Na2SrCaSb2 (P-4m2)

This crystal was modelled from NaCaP (F-43m; itself a constructed crystal) by replacing P by Sb, then making a 1 + 1 superlattice of Ca and Sr (001) planes.

Structure relaxed by HSE06 in the program VASP. Also run on that structure: G0W0@r2SCAN (VASP). Relaxed separately: r2SCAN (VASP).

Computing times, on virtual CPUs of a shared Intel Xeon server
Method | k-points | One run
HSE06 (VASP) | 3×3×2 | not given
r2SCAN (VASP) | 5×5×3 | not given
r2SCAN+D3(BJ) (GPAW) | 5×5×3 | 11 min on 4 CPUs
M05 (VASP) | 3×3×2 | not given
G0W0@r2SCAN (VASP) | 3×3×2 | not given
QSGW (VASP) | 2×2×1 | not given
One run is the wall time to compute the 6-atom cell from scratch, at fixed geometry with those k-points, plus any analysis of its bands, orbitals and charges, which differs between methods. Semilocal runs correct the energies, forces and stresses of HSE06 (VASP) for a coarse k-mesh, and a single run's time leaves them out.

The G0W0@r2SCAN gap is rough, as its basis and k-mesh aren't fully converged. Spin-orbit coupling is left out of the properties listed below, though the crystal holds Sb. The HSE06 k-mesh is coarse, which can put its gap about 0.05 eV off.

The crystal is tetragonal (P-4m2). Its primitive cell in POSCAR format:
Na2SrCaSb2
1.0
0 -5.3092 0
-5.3092 0 0
0 0 -7.5013
Na Sb Sr Ca
2 2 1 1
Direct
0 0 0
0.5 0.5 0.5
0 0.5 0.7403
0.5 0 0.2597
0.5 0.5 0
0 0 0.5

Property | HSE06 | G0W0@r2SCAN | r2SCAN
Band gap (eV) | 2.23 | 2.58 | 1.94
Formation energy (eV/atom) | −0.883 | n/a | −0.961
Volume per atom (Å³) | 35.24 | n/a | 35.20

In HSE06 the valence edge is mainly Sb p. QSGW tends to overestimate gaps. The self-consistent QSGW in the program VASP gives a band gap of 2.72 eV. M05 typically makes a semiconductor's gap 0.8 eV too wide. The hybrid M05 in the program VASP disagrees on the band gap, giving 3.38 eV. TASK in the program GPAW has no result, as it didn't converge within the allowed steps.

At 0 K, PBEsol in the program GPAW finds no imaginary vibration at the zone centre, though the machine-learned potential PET-MAD-S 1.6 finds it unstable, with imaginary vibration in a supercell of 48 atoms (down to 31i cm⁻¹).